Relaxed structures from a DFT study of interstitial B at the Σ3 (112)[1-10] symmetric tilt grain boundary in fluorite CoSi2

They can include metastable forms and reference structures, such as a clean host or a free molecule. Learned potentials proposed many of the starting structures, and made any amorphous part.

A slab (BCo66Si132), relaxed in r2SCAN with the first 27 atoms held:
199
Lattice="11.276 0 0 0 9.2068 0 0 0 36.63" pbc="T T F"
Si 0.942 2.056 15.955
Si 4.701 2.056 15.955
Si 8.459 2.056 15.955
Co 0.942 4.343 16.138
Co 4.701 4.343 16.138
Co 8.459 4.343 16.138
Si 0.942 6.712 16.061
Si 4.701 6.712 16.061
Si 8.459 6.712 16.061
Si 2.821 5.323 17.182
Si 6.58 5.323 17.182
Si 10.339 5.323 17.182
Co 2.821 7.716 17.198
Co 6.58 7.716 17.198
Co 10.339 7.716 17.198
Si 2.821 0.9 17.333
Si 6.58 0.9 17.333
Si 10.339 0.9 17.333
Si 0.942 2.677 18.299
Si 4.701 2.677 18.299
Si 8.459 2.677 18.299
Co 0.942 4.953 18.475
Co 4.701 4.953 18.475
Co 8.459 4.953 18.475
Si 0.942 7.269 18.515
Si 4.701 7.269 18.515
Si 8.459 7.269 18.515
Si 4.706 5.631 5.478
Co 10.348 4.114 6.532
Si 10.343 6.321 6.611
Si 2.781 6.486 6.566
Si 6.63 6.483 6.567
Co 3.315 4.319 6.779
Co 6.105 4.315 6.769
Co 4.707 7.395 7.298
Si 1.05 4.893 7.421
Si 8.365 4.89 7.42
Co 0.933 7.248 7.436
Co 8.478 7.246 7.438
Si 0.927 0.329 7.532
Si 8.48 0.328 7.532
Si 4.702 0.431 7.512
B 4.715 5.419 7.684
Co 2.811 1.198 8.49
Co 6.596 1.198 8.488
Co 10.342 1.192 8.478
Si 2.831 8.129 8.483
Si 6.581 8.129 8.485
Si 10.343 8.087 8.508
Si 10.339 3.45 8.622
Si 2.697 3.4 8.66
Si 6.707 3.401 8.659
Co 4.703 4.283 9.319
Si 4.705 6.599 9.492
Si 0.917 1.93 9.62
Si 4.704 1.944 9.593
Si 8.49 1.93 9.618
Si 0.94 6.534 9.595
Si 8.467 6.534 9.596
Co 0.924 4.252 9.688
Co 8.482 4.252 9.688
Si 2.863 5.028 10.646
Si 6.544 5.027 10.646
Co 2.853 7.32 10.627
Co 6.556 7.32 10.629
Si 2.826 0.43 10.657
Si 6.58 0.43 10.656
Si 10.341 0.426 10.663
Si 10.341 5.038 10.716
Co 10.342 7.337 10.672
Si 4.701 3.511 11.668
Si 0.964 8.09 11.718
Si 4.704 8.12 11.724
Si 8.445 8.091 11.718
Co 0.951 1.177 11.78
Co 4.703 1.21 11.76
Co 8.456 1.177 11.779
Si 0.932 3.471 11.82
Si 8.469 3.472 11.82
Co 2.849 4.25 12.82
Co 6.553 4.249 12.821
Si 10.338 6.544 12.833
Si 2.825 6.556 12.806
Si 6.575 6.556 12.806
Si 10.34 1.942 12.873
Si 2.829 1.951 12.867
Si 6.577 1.95 12.867
Co 10.339 4.241 12.897
Si 0.944 0.428 13.924
Si 4.7 0.443 13.908
Si 8.457 0.428 13.923
Si 0.963 5.031 13.923
Si 4.702 5.038 13.924
Si 8.44 5.031 13.923
Co 0.947 7.324 13.888
Co 4.701 7.333 13.885
Co 8.454 7.324 13.889
Si 2.825 8.11 14.91
Si 6.578 8.11 14.911
Si 10.34 8.103 14.91
Si 2.827 3.579 15.007
Si 6.574 3.579 15.007
Si 10.338 3.573 15.043
Co 2.821 1.183 15.099
Co 6.58 1.182 15.098
Co 10.339 1.175 15.102
Co 2.822 1.868 19.337
Co 6.579 1.868 19.337
Co 10.339 1.87 19.335
Si 2.821 8.74 19.43
Si 6.58 8.74 19.431
Si 10.339 8.741 19.431
Si 2.821 4.192 19.542
Si 6.58 4.191 19.542
Si 10.338 4.193 19.542
Si 0.942 1.147 20.529
Si 4.701 1.145 20.53
Si 8.459 1.147 20.529
Si 0.942 5.733 20.593
Si 4.701 5.733 20.593
Si 8.459 5.733 20.593
Co 0.941 8.069 20.587
Co 4.7 8.069 20.587
Co 8.459 8.069 20.587
Si 2.822 2.644 21.592
Si 6.581 2.644 21.592
Si 10.339 2.644 21.592
Co 2.821 4.963 21.675
Co 6.579 4.963 21.676
Co 10.338 4.963 21.676
Si 2.821 7.268 21.682
Si 6.579 7.268 21.682
Si 10.338 7.268 21.681
Co 0.942 1.899 22.688
Co 4.701 1.899 22.688
Co 8.46 1.899 22.688
Si 0.941 4.192 22.745
Si 4.699 4.192 22.744
Si 8.458 4.192 22.745
Si 0.942 8.808 22.756
Si 4.701 8.808 22.757
Si 8.46 8.808 22.756
Si 2.82 1.141 23.799
Si 6.579 1.141 23.799
Si 10.338 1.141 23.799
Si 2.823 5.732 23.842
Si 6.582 5.732 23.842
Si 10.341 5.732 23.842
Co 2.821 8.042 23.847
Co 6.58 8.042 23.846
Co 10.338 8.042 23.846
Si 0.944 2.654 24.879
Si 4.702 2.654 24.88
Si 8.461 2.654 24.879
Co 0.944 4.949 24.911
Co 4.703 4.949 24.911
Co 8.462 4.949 24.911
Si 0.941 7.251 24.913
Si 4.7 7.25 24.913
Si 8.459 7.25 24.913
Co 2.823 1.884 25.983
Co 6.581 1.884 25.983
Co 10.34 1.885 25.983
Si 2.823 4.194 26.006
Si 6.582 4.194 26.006
Si 10.34 4.194 26.006
Si 2.821 8.788 26.012
Si 6.58 8.788 26.012
Si 10.339 8.788 26.012
Si 0.943 1.135 27.055
Si 4.701 1.135 27.055
Si 8.46 1.135 27.055
Si 0.946 5.711 27.058
Si 4.704 5.711 27.058
Si 8.463 5.711 27.058
Co 0.94 8.013 27.099
Co 4.699 8.013 27.098
Co 8.457 8.013 27.099
Si 2.825 2.676 28.142
Si 6.584 2.676 28.142
Si 10.342 2.676 28.142
Co 2.825 4.982 28.183
Co 6.584 4.982 28.183
Co 10.342 4.983 28.184
Si 2.819 7.224 28.188
Si 6.577 7.224 28.188
Si 10.336 7.224 28.188
Si 0.946 4.134 29.139
Si 4.704 4.133 29.139
Si 8.463 4.133 29.139
Si 0.949 8.847 29.146
Si 4.708 8.846 29.145
Si 8.467 8.846 29.146
Co 0.947 1.867 29.246
Co 4.706 1.866 29.246
Co 8.464 1.866 29.246
Si 2.827 1.101 30.135
Si 6.586 1.101 30.135
Si 10.344 1.101 30.135

A slab (BCo66Si132), relaxed in r2SCAN with the first 27 atoms held:
199
Lattice="11.276 0 0 0 9.2068 0 0 0 36.63" pbc="T T F"
Si 0.942 2.056 15.955
Si 4.701 2.056 15.955
Si 8.459 2.056 15.955
Co 0.942 4.343 16.138
Co 4.701 4.343 16.138
Co 8.459 4.343 16.138
Si 0.942 6.712 16.061
Si 4.701 6.712 16.061
Si 8.459 6.712 16.061
Si 2.821 5.323 17.182
Si 6.58 5.323 17.182
Si 10.339 5.323 17.182
Co 2.821 7.716 17.198
Co 6.58 7.716 17.198
Co 10.339 7.716 17.198
Si 2.821 0.9 17.333
Si 6.58 0.9 17.333
Si 10.339 0.9 17.333
Si 0.942 2.677 18.299
Si 4.701 2.677 18.299
Si 8.459 2.677 18.299
Co 0.942 4.953 18.475
Co 4.701 4.953 18.475
Co 8.459 4.953 18.475
Si 0.942 7.269 18.515
Si 4.701 7.269 18.515
Si 8.459 7.269 18.515
Co 2.973 4.023 6.465
Co 6.554 4.116 6.498
Co 10.365 4.116 6.489
Si 2.826 6.422 6.533
Si 6.599 6.372 6.539
Si 10.35 6.346 6.568
B 3.34 2.208 6.928
Si 4.703 0.417 7.397
Si 1.014 4.891 7.377
Si 8.458 4.916 7.418
Co 0.95 7.236 7.409
Co 8.467 7.242 7.404
Co 4.715 7.301 7.362
Si 0.903 0.29 7.526
Si 8.469 0.329 7.505
Si 4.726 4.967 7.454
Co 2.801 1.18 8.42
Co 6.572 1.194 8.44
Co 10.345 1.186 8.451
Si 2.838 8.081 8.463
Si 6.594 8.093 8.467
Si 10.331 8.069 8.484
Si 10.338 3.441 8.583
Si 2.819 3.475 8.613
Si 6.584 3.455 8.603
Si 0.946 1.926 9.598
Si 4.706 1.933 9.594
Si 8.461 1.931 9.582
Co 0.957 4.234 9.62
Co 8.466 4.24 9.636
Co 4.695 4.256 9.636
Si 0.946 6.525 9.572
Si 8.462 6.53 9.573
Si 4.706 6.557 9.552
Si 6.581 0.435 10.627
Si 10.34 0.43 10.637
Co 2.83 7.332 10.634
Co 6.581 7.331 10.628
Co 10.343 7.32 10.645
Si 2.82 0.429 10.668
Si 2.825 5.039 10.694
Si 6.585 5.027 10.682
Si 10.351 5.015 10.678
Si 0.945 8.095 11.717
Si 4.708 8.097 11.722
Si 8.461 8.095 11.715
Co 0.941 1.183 11.771
Co 4.703 1.184 11.76
Co 8.46 1.177 11.759
Si 0.939 3.48 11.787
Si 4.702 3.482 11.793
Si 8.461 3.474 11.79
Si 10.339 6.548 12.816
Si 2.822 6.558 12.812
Si 6.579 6.555 12.807
Si 2.821 1.947 12.861
Si 6.584 1.945 12.855
Si 10.335 1.943 12.858
Co 2.82 4.247 12.862
Co 6.583 4.247 12.865
Co 10.338 4.244 12.866
Si 0.941 0.433 13.916
Si 4.702 0.435 13.911
Si 8.458 0.433 13.91
Si 0.941 5.037 13.926
Si 4.702 5.037 13.926
Si 8.46 5.036 13.927
Co 0.943 7.33 13.889
Co 4.702 7.329 13.889
Co 8.459 7.328 13.886
Si 2.824 8.109 14.91
Si 6.581 8.107 14.909
Si 10.34 8.108 14.908
Si 2.821 3.576 15.027
Si 6.58 3.575 15.026
Si 10.338 3.574 15.027
Co 2.822 1.182 15.096
Co 6.58 1.181 15.095
Co 10.337 1.181 15.097
Co 2.821 1.869 19.336
Co 6.58 1.869 19.336
Co 10.338 1.869 19.336
Si 2.821 8.74 19.431
Si 6.58 8.741 19.431
Si 10.338 8.741 19.431
Si 2.821 4.192 19.542
Si 6.58 4.193 19.542
Si 10.338 4.192 19.542
Si 0.942 1.147 20.529
Si 4.7 1.147 20.528
Si 8.459 1.147 20.529
Si 0.942 5.734 20.593
Si 4.7 5.733 20.593
Si 8.459 5.734 20.593
Co 0.941 8.07 20.587
Co 4.7 8.07 20.587
Co 8.459 8.07 20.587
Si 2.822 2.645 21.592
Si 6.58 2.645 21.592
Si 10.339 2.645 21.592
Co 2.82 4.963 21.675
Co 6.579 4.963 21.676
Co 10.338 4.963 21.676
Si 2.82 7.269 21.681
Si 6.579 7.269 21.681
Si 10.338 7.269 21.681
Co 0.942 1.9 22.688
Co 4.701 1.899 22.687
Co 8.459 1.9 22.688
Si 0.94 4.193 22.744
Si 4.699 4.193 22.745
Si 8.458 4.193 22.745
Si 0.942 8.808 22.757
Si 4.701 8.808 22.757
Si 8.459 8.808 22.756
Si 2.82 1.142 23.799
Si 6.579 1.142 23.799
Si 10.337 1.142 23.799
Si 2.823 5.732 23.842
Si 6.582 5.733 23.842
Si 10.34 5.733 23.842
Co 2.821 8.043 23.846
Co 6.579 8.043 23.846
Co 10.338 8.043 23.846
Si 0.943 2.655 24.879
Si 4.702 2.655 24.879
Si 8.461 2.655 24.879
Co 0.944 4.95 24.911
Co 4.703 4.95 24.911
Co 8.461 4.95 24.911
Si 0.941 7.252 24.913
Si 4.7 7.252 24.913
Si 8.458 7.252 24.913
Co 2.822 1.886 25.983
Co 6.581 1.886 25.983
Co 10.34 1.886 25.983
Si 2.823 4.196 26.007
Si 6.581 4.196 26.006
Si 10.34 4.196 26.006
Si 2.821 8.789 26.012
Si 6.58 8.789 26.012
Si 10.338 8.789 26.012
Si 0.942 1.136 27.055
Si 4.701 1.136 27.055
Si 8.46 1.136 27.055
Si 0.945 5.713 27.058
Si 4.704 5.713 27.058
Si 8.463 5.713 27.058
Co 0.94 8.014 27.099
Co 4.699 8.014 27.099
Co 8.457 8.014 27.098
Si 2.825 2.678 28.142
Si 6.584 2.678 28.142
Si 10.342 2.678 28.142
Co 2.825 4.985 28.184
Co 6.584 4.985 28.184
Co 10.342 4.984 28.183
Si 2.818 7.226 28.188
Si 6.577 7.226 28.188
Si 10.335 7.226 28.188
Si 0.945 4.136 29.139
Si 4.704 4.136 29.139
Si 8.463 4.135 29.139
Si 0.949 8.848 29.145
Si 4.707 8.848 29.145
Si 8.466 8.848 29.145
Co 0.947 1.869 29.246
Co 4.705 1.869 29.246
Co 8.464 1.868 29.246
Si 2.827 1.103 30.135
Si 6.585 1.103 30.135
Si 10.344 1.103 30.135

A slab (BCo66Si132), relaxed in r2SCAN with the first 27 atoms held:
199
Lattice="11.276 0 0 0 9.2068 0 0 0 36.63" pbc="T T F"
Si 0.942 2.056 15.955
Si 4.701 2.056 15.955
Si 8.459 2.056 15.955
Co 0.942 4.343 16.138
Co 4.701 4.343 16.138
Co 8.459 4.343 16.138
Si 0.942 6.712 16.061
Si 4.701 6.712 16.061
Si 8.459 6.712 16.061
Si 2.821 5.323 17.182
Si 6.58 5.323 17.182
Si 10.339 5.323 17.182
Co 2.821 7.716 17.198
Co 6.58 7.716 17.198
Co 10.339 7.716 17.198
Si 2.821 0.9 17.333
Si 6.58 0.9 17.333
Si 10.339 0.9 17.333
Si 0.942 2.677 18.299
Si 4.701 2.677 18.299
Si 8.459 2.677 18.299
Co 0.942 4.953 18.475
Co 4.701 4.953 18.475
Co 8.459 4.953 18.475
Si 0.942 7.269 18.515
Si 4.701 7.269 18.515
Si 8.459 7.269 18.515
Co 6.583 4.014 6.493
Si 2.798 6.132 6.539
Si 10.366 6.131 6.54
Si 6.581 6.233 6.588
Co 2.474 3.725 6.679
Co 10.692 3.725 6.68
Si 0.943 0.144 7.184
B 0.945 2.202 7.171
Co 0.944 7.153 7.335
Si 4.621 4.751 7.374
Si 8.543 4.751 7.376
Co 4.652 7.129 7.391
Co 8.511 7.128 7.392
Si 4.685 0.257 7.483
Si 8.477 0.256 7.483
Si 0.945 4.928 7.635
Co 2.663 1.27 8.287
Co 10.499 1.269 8.286
Co 6.581 1.109 8.431
Si 6.581 7.998 8.417
Si 2.799 8.089 8.416
Si 10.365 8.089 8.417
Si 6.58 3.387 8.6
Si 2.807 3.47 8.779
Si 10.354 3.469 8.778
Si 4.678 1.878 9.521
Si 8.484 1.878 9.52
Si 4.704 6.501 9.567
Si 8.459 6.501 9.567
Si 0.944 6.579 9.59
Si 0.943 1.99 9.67
Co 4.708 4.202 9.65
Co 8.454 4.203 9.651
Co 0.944 4.303 9.809
Si 2.805 0.444 10.568
Si 6.582 0.403 10.617
Si 10.357 0.444 10.568
Co 6.582 7.298 10.623
Co 2.829 7.364 10.609
Co 10.334 7.363 10.609
Si 6.581 4.993 10.683
Si 2.87 5.071 10.736
Si 10.294 5.069 10.736
Co 4.688 1.172 11.716
Co 8.475 1.172 11.715
Si 0.943 8.094 11.725
Si 4.712 8.088 11.706
Si 8.451 8.088 11.706
Co 0.943 1.169 11.76
Si 4.709 3.469 11.809
Si 8.451 3.468 11.809
Si 0.941 3.461 11.897
Si 6.581 1.932 12.826
Si 6.58 6.548 12.809
Si 2.824 6.574 12.807
Si 10.335 6.574 12.807
Si 2.83 1.938 12.854
Si 10.331 1.938 12.855
Co 6.58 4.241 12.878
Co 2.835 4.251 12.886
Co 10.325 4.25 12.887
Si 0.942 0.432 13.914
Si 4.7 0.439 13.891
Si 8.459 0.439 13.89
Si 0.942 5.044 13.942
Si 4.71 5.044 13.938
Si 8.451 5.044 13.938
Co 0.942 7.329 13.889
Co 4.704 7.336 13.884
Co 8.457 7.336 13.884
Si 2.824 8.11 14.908
Si 6.581 8.112 14.907
Si 10.337 8.109 14.908
Si 2.824 3.576 15.04
Si 6.58 3.573 15.032
Si 10.335 3.576 15.04
Co 2.823 1.182 15.092
Co 6.58 1.187 15.079
Co 10.337 1.182 15.092
Co 2.822 1.87 19.335
Co 6.58 1.87 19.336
Co 10.338 1.87 19.335
Si 2.821 8.742 19.431
Si 6.58 8.741 19.431
Si 10.339 8.742 19.431
Si 2.821 4.194 19.542
Si 6.58 4.193 19.542
Si 10.338 4.194 19.542
Si 0.942 1.149 20.528
Si 4.7 1.148 20.529
Si 8.459 1.148 20.529
Si 0.942 5.735 20.593
Si 4.701 5.735 20.593
Si 8.459 5.735 20.593
Co 0.942 8.072 20.586
Co 4.7 8.071 20.586
Co 8.459 8.071 20.586
Si 2.822 2.647 21.592
Si 6.581 2.647 21.592
Si 10.339 2.647 21.592
Co 2.821 4.966 21.675
Co 6.579 4.965 21.675
Co 10.338 4.966 21.675
Si 2.821 7.271 21.681
Si 6.579 7.271 21.681
Si 10.338 7.271 21.681
Co 0.942 1.903 22.686
Co 4.701 1.903 22.687
Co 8.459 1.903 22.687
Si 0.941 4.196 22.745
Si 4.699 4.196 22.745
Si 8.458 4.196 22.745
Si 0.942 8.812 22.756
Si 4.701 8.811 22.756
Si 8.46 8.811 22.756
Si 2.82 1.146 23.799
Si 6.579 1.146 23.799
Si 10.337 1.146 23.799
Si 2.823 5.736 23.841
Si 6.582 5.736 23.841
Si 10.341 5.736 23.841
Co 2.821 8.047 23.846
Co 6.58 8.047 23.846
Co 10.338 8.047 23.846
Si 0.944 2.659 24.878
Si 4.702 2.659 24.878
Si 8.461 2.659 24.878
Co 0.944 4.954 24.91
Co 4.703 4.954 24.911
Co 8.462 4.954 24.91
Si 0.941 7.256 24.913
Si 4.7 7.256 24.913
Si 8.459 7.256 24.913
Co 2.823 1.891 25.983
Co 6.581 1.891 25.983
Co 10.34 1.891 25.982
Si 2.823 4.2 26.006
Si 6.582 4.2 26.006
Si 10.34 4.2 26.006
Si 2.821 8.794 26.011
Si 6.58 8.794 26.011
Si 10.339 8.794 26.011
Si 0.942 1.141 27.055
Si 4.701 1.141 27.055
Si 8.46 1.141 27.055
Si 0.946 5.718 27.058
Si 4.704 5.718 27.058
Si 8.463 5.718 27.057
Co 0.94 8.019 27.099
Co 4.699 8.019 27.099
Co 8.457 8.019 27.098
Si 2.825 2.683 28.141
Si 6.584 2.683 28.141
Si 10.342 2.683 28.141
Co 2.825 4.99 28.184
Co 6.584 4.99 28.183
Co 10.342 4.99 28.184
Si 2.818 7.231 28.188
Si 6.577 7.231 28.188
Si 10.335 7.231 28.188
Si 0.945 4.141 29.14
Si 4.704 4.141 29.139
Si 8.463 4.141 29.139
Si 0.949 8.854 29.145
Si 4.708 8.854 29.145
Si 8.466 8.853 29.145
Co 0.947 1.874 29.246
Co 4.705 1.874 29.246
Co 8.464 1.873 29.246
Si 2.827 1.109 30.135
Si 6.585 1.109 30.135
Si 10.344 1.109 30.135

A slab (BCo66Si132), relaxed in r2SCAN with the first 27 atoms held:
199
Lattice="11.276 0 0 0 9.2068 0 0 0 36.63" pbc="T T F"
Si 0.942 2.056 15.955
Si 4.701 2.056 15.955
Si 8.459 2.056 15.955
Co 0.942 4.343 16.138
Co 4.701 4.343 16.138
Co 8.459 4.343 16.138
Si 0.942 6.712 16.061
Si 4.701 6.712 16.061
Si 8.459 6.712 16.061
Si 2.821 5.323 17.182
Si 6.58 5.323 17.182
Si 10.339 5.323 17.182
Co 2.821 7.716 17.198
Co 6.58 7.716 17.198
Co 10.339 7.716 17.198
Si 2.821 0.9 17.333
Si 6.58 0.9 17.333
Si 10.339 0.9 17.333
Si 0.942 2.677 18.299
Si 4.701 2.677 18.299
Si 8.459 2.677 18.299
Co 0.942 4.953 18.475
Co 4.701 4.953 18.475
Co 8.459 4.953 18.475
Si 0.942 7.269 18.515
Si 4.701 7.269 18.515
Si 8.459 7.269 18.515
Co 2.831 4.14 6.496
Co 6.59 4.14 6.496
Co 10.349 4.14 6.496
Si 2.829 6.375 6.549
Si 6.587 6.375 6.549
Si 10.346 6.375 6.548
Si 0.951 4.948 7.436
Si 4.71 4.948 7.436
Si 8.468 4.948 7.436
Co 0.949 7.261 7.412
Co 4.708 7.261 7.413
Co 8.466 7.261 7.412
Si 0.946 0.347 7.507
Si 4.705 0.346 7.507
Si 8.463 0.347 7.507
Co 2.826 1.194 8.455
Co 6.585 1.194 8.455
Co 10.344 1.194 8.455
Si 2.828 8.094 8.473
Si 6.587 8.094 8.473
Si 10.346 8.094 8.473
Si 2.823 3.445 8.587
Si 6.582 3.445 8.587
Si 10.341 3.445 8.587
Si 0.947 1.935 9.59
Si 4.706 1.935 9.59
Si 8.464 1.935 9.59
Co 0.946 4.243 9.636
Co 4.705 4.243 9.637
Co 8.463 4.243 9.636
Si 0.945 6.535 9.575
Si 4.704 6.535 9.575
Si 8.463 6.535 9.575
Si 2.824 0.432 10.634
Si 6.583 0.432 10.634
Si 10.342 0.432 10.634
Co 2.825 7.326 10.638
Co 6.584 7.326 10.638
Co 10.343 7.326 10.638
Si 2.826 5.023 10.681
Si 6.585 5.024 10.681
Si 10.343 5.023 10.681
Si 0.946 8.098 11.716
Si 4.705 8.098 11.716
Si 8.464 8.098 11.716
Co 0.945 1.179 11.765
Co 4.704 1.179 11.765
Co 8.463 1.179 11.765
Si 0.942 3.474 11.793
Si 4.701 3.474 11.793
Si 8.46 3.474 11.793
Si 2.821 6.551 12.812
Si 6.58 6.551 12.812
Si 10.339 6.551 12.812
Si 2.824 1.943 12.858
Si 6.583 1.943 12.858
Si 10.342 1.943 12.859
Co 2.822 4.245 12.865
Co 6.581 4.245 12.864
Co 10.339 4.244 12.864
Si 0.942 0.433 13.914
Si 4.701 0.433 13.914
Si 8.459 0.433 13.914
Si 0.943 5.035 13.927
Si 4.702 5.035 13.927
Si 8.461 5.035 13.927
Co 0.943 7.328 13.887
Co 4.701 7.328 13.887
Co 8.46 7.328 13.887
Si 2.823 8.107 14.909
Si 6.582 8.107 14.909
Si 10.34 8.107 14.909
Si 2.821 3.574 15.026
Si 6.58 3.574 15.026
Si 10.338 3.574 15.026
Co 2.822 1.18 15.096
Co 6.58 1.181 15.096
Co 10.339 1.18 15.097
Co 2.821 1.868 19.334
Co 6.581 1.868 19.335
Co 10.338 1.866 19.331
Si 2.821 8.739 19.432
Si 6.578 8.739 19.43
Si 10.338 8.737 19.436
Si 2.822 4.193 19.541
Si 6.58 4.194 19.543
Si 10.338 4.19 19.538
Si 0.941 1.14 20.515
Si 4.7 1.149 20.526
Si 8.459 1.141 20.518
Si 0.944 5.731 20.595
Si 4.701 5.735 20.597
Si 8.456 5.731 20.593
Co 0.946 8.064 20.593
Co 4.7 8.072 20.59
Co 8.454 8.065 20.593
Si 2.82 2.644 21.585
Si 6.582 2.644 21.586
Si 10.338 2.64 21.58
Co 2.824 4.96 21.679
Co 6.577 4.962 21.682
Co 10.337 4.957 21.67
Si 2.827 7.269 21.7
Si 6.574 7.269 21.699
Si 10.337 7.26 21.68
Co 0.937 1.887 22.668
Co 4.699 1.908 22.684
Co 8.464 1.888 22.672
Si 0.94 4.182 22.734
Si 8.46 4.183 22.736
Si 4.701 4.213 22.764
Si 0.955 8.791 22.768
Si 4.7 8.804 22.764
Si 8.45 8.79 22.769
Si 2.812 1.128 23.765
Si 6.583 1.126 23.76
Si 10.338 1.119 23.781
Si 2.828 5.727 23.844
Si 6.583 5.725 23.846
Si 10.341 5.718 23.837
Co 10.342 8.025 23.847
Co 2.84 8.028 23.889
Co 6.559 8.029 23.886
Si 0.923 2.642 24.852
Si 8.472 2.636 24.858
Si 4.7 2.688 24.85
Co 0.95 4.939 24.906
Co 8.463 4.933 24.909
Si 0.938 7.239 24.922
Si 8.463 7.234 24.91
Co 4.705 4.999 24.962
Si 4.701 7.292 25.032
Co 2.797 1.868 25.932
Co 6.592 1.853 25.932
Co 10.337 1.856 25.964
Si 2.819 4.17 25.988
Si 6.59 4.157 25.983
Si 10.344 4.166 25.993
Si 2.826 8.76 26.039
Si 6.563 8.751 26.049
Si 10.34 8.75 26.02
Si 4.689 1.165 26.86
Si 0.922 1.116 27.025
Si 8.472 1.097 27.031
Si 0.958 5.653 27.065
Si 4.721 5.718 27.123
Si 8.462 5.659 27.071
Co 0.94 7.963 27.136
Co 8.436 7.971 27.103
Co 4.696 8.178 27.421
Si 6.578 2.542 28.118
Si 2.827 2.572 28.113
Si 10.354 2.621 28.127
Co 6.572 4.836 28.168
Co 2.86 4.865 28.178
Co 10.349 4.933 28.175
Si 2.808 7.106 28.159
Si 6.623 7.099 28.175
Si 10.329 7.166 28.173
Co 4.721 1.387 29.063
Si 4.713 3.885 29.073
Si 0.942 4.101 29.108
Si 8.482 4.071 29.097
Si 8.694 8.812 29.124
Si 1.337 8.889 29.074
Co 8.47 1.811 29.248
Co 0.949 1.835 29.277
B 3.596 8.664 29.319
Si 5.448 8.3 29.855
Si 6.644 1.094 30.193
Si 2.852 1.209 30.242
Si 10.354 1.174 30.191
